Relaxed structures from a DFT study of interstitial H in amorphous In-Ga-Zn oxide (In:Ga:Zn = 3:2:1)

They can include metastable forms and reference structures, such as a clean host or a free molecule. Learned potentials proposed many of the starting structures, and made any amorphous part.

A periodic cell (Ga24HIn36O102Zn12, charge -1), relaxed in HSE06:
175
Lattice="13.0751 0 0 0 13.0751 0 0 0 13.0751" pbc="T T T"
O 10.066 2.958 0.049
O 6.466 2.972 0.131
O 8.324 10.046 0.147
O 11.721 0.371 0.376
In 7.896 7.203 0.407
Zn 0.116 7.264 0.447
In 12.232 2.344 0.643
Zn 2.505 2.627 0.555
In 9.98 5.025 0.583
In 8.237 2.11 0.724
H 10.696 8.159 0.735
O 1.103 1.24 0.801
O 4.061 6.025 0.913
O 6.019 8.472 0.923
O 1.017 11.61 0.888
In 7.323 12.046 0.909
O 0.134 4.069 1.008
O 10.699 11.164 1.214
In 5.447 4.391 1.33
O 3.172 9.049 1.319
O 7.137 5.541 1.427
In 12.56 10.286 1.498
O 3.478 13.025 1.491
Ga 4.494 7.681 1.608
O 11.009 8.44 1.634
O 9.079 0.471 1.746
Ga 9.386 9.84 1.769
O 6.59 0.718 1.988
O 3.926 3.042 2.019
Ga 1.684 12.966 2.129
Zn 4.752 1.161 2.281
O 0.576 6.859 2.269
O 8.499 8.137 2.272
In 10.937 12.996 2.403
O 7.883 10.899 2.512
O 8.544 3.076 2.632
O 10.963 5.104 2.557
Ga 3.327 10.289 2.732
In 0.012 4.941 2.84
O 11.78 2.071 2.876
In 6.706 9.109 2.982
O 5.107 10.592 2.974
O 12.857 12.64 3.104
Zn 7.682 4.792 3.189
In 10.171 7.023 3.182
O 5.29 7.546 3.318
Zn 10.33 3.391 3.379
O 2.296 11.641 3.426
O 1.684 1.264 3.518
O 5.511 4.64 3.531
O 13.013 9.754 3.49
In 8.05 1.02 3.559
O 1.818 4.359 3.681
O 9.997 9.983 3.686
Ga 3.642 4.121 3.839
In 1.109 7.964 3.837
O 2.868 9.023 4.015
Ga 12.988 1.354 4.131
O 4.709 0.564 4.305
O 8.815 5.918 4.276
Zn 8.666 11.282 4.295
O 9.897 12.949 4.294
Ga 5.346 6.241 4.646
Ga 11.44 9.478 4.59
Ga 2.99 1.123 4.747
O 11.539 7.666 4.707
In 0.638 11.511 4.734
In 5.558 11.654 4.654
O 7.121 9.873 4.928
O 7.416 2.406 4.973
O 12.404 4.986 5.035
O 7.308 12.642 5.018
O 3.695 5.64 5.148
O 3.674 2.803 5.19
O 10.333 2.81 5.248
Zn 1.345 4.287 5.518
O 12.699 0.147 5.641
O 0.249 2.581 5.624
O 1.322 7.35 5.729
In 5.566 2.06 5.771
Ga 3.057 9.515 5.761
O 11.916 10.664 5.905
O 6.512 6.237 6.03
Ga 11.765 3.563 6.079
O 4.279 10.942 6.113
O 2.339 0.293 6.226
Ga 8.732 2.711 6.223
In 10.754 12.592 6.187
In 8.6 6.342 6.303
O 1.528 10.38 6.253
In 12.547 6.588 6.418
Ga 8.024 9.747 6.531
O 4.001 8.293 6.697
O 9.066 8.33 6.784
O 9.175 11.257 6.792
Zn 0.745 1.143 6.983
O 8.675 4.333 6.971
In 2.963 6.451 7.033
O 5.602 0.343 7.196
O 8.955 1.142 7.173
O 1.189 5.142 7.24
In 7.537 12.583 7.223
O 6.098 3.059 7.474
O 10.606 6.322 7.478
In 3.624 12.438 7.536
O 6.792 10.556 7.639
Zn 6.271 5.038 7.66
In 0.027 10.106 7.658
O 11.656 3.8 7.871
O 12.818 8.023 7.945
In 5.063 9.547 7.953
O 4.428 5.44 8.196
O 11.069 12.961 8.239
In 10.536 8.162 8.464
In 9.72 4.695 8.743
O 7.743 5.991 8.722
O 0.557 1.751 8.764
In 0.45 3.918 8.848
O 11.364 10.084 8.821
O 3.611 10.785 8.826
O 0.861 11.715 8.817
In 5.491 1.709 8.926
O 3.6 0.796 9.008
Ga 9.706 1.065 9.02
O 2.638 7.381 9.027
Zn 9.896 11.307 9.014
O 5.651 8.057 9.27
O 8.425 12.671 9.271
O 9.413 2.777 9.572
O 2.418 3.623 9.554
Ga 3.99 4.53 9.698
O 8.877 8.531 9.696
In 12.619 0.136 9.767
In 0.737 7.325 9.818
Ga 7.374 7.441 9.752
Ga 2.126 10.915 9.922
Ga 4.107 7.489 10.132
O 5.185 3.279 10.238
In 2.395 1.765 10.346
O 0.289 5.37 10.333
O 11.759 7.835 10.389
O 1.088 9.405 10.39
O 6.089 0.626 10.626
O 10.753 0.781 10.652
O 10.133 5.193 10.696
O 7.172 10.554 10.82
Ga 7.338 12.385 10.819
O 4.117 5.858 11.022
In 12.078 9.819 11.006
O 10.057 10.698 11.035
Zn 10.579 2.946 11.128
O 1.087 0.473 11.165
Ga 10.79 6.692 11.45
O 4.055 8.723 11.518
Ga 8.739 9.413 11.45
O 12.393 11.771 11.53
O 7.153 7.842 11.593
O 12.463 3.036 11.657
O 2.686 11.213 11.658
Zn 5.504 2.186 11.791
O 3.63 1.563 12.133
Ga 0.231 4.61 12.119
In 5.863 9.565 12.156
In 10.355 12.431 12.21
O 1.719 7.141 12.262
O 8.294 13.019 12.329
O 9.771 7.943 12.379
In 2.196 9.255 12.435
O 2.119 4.216 12.452
Ga 2.975 5.821 12.485
In 3.866 12.616 12.599
O 11.988 5.965 12.709
Ga 0.387 12.852 12.716
O 0.055 9.158 12.942
O 5.595 11.546 12.886
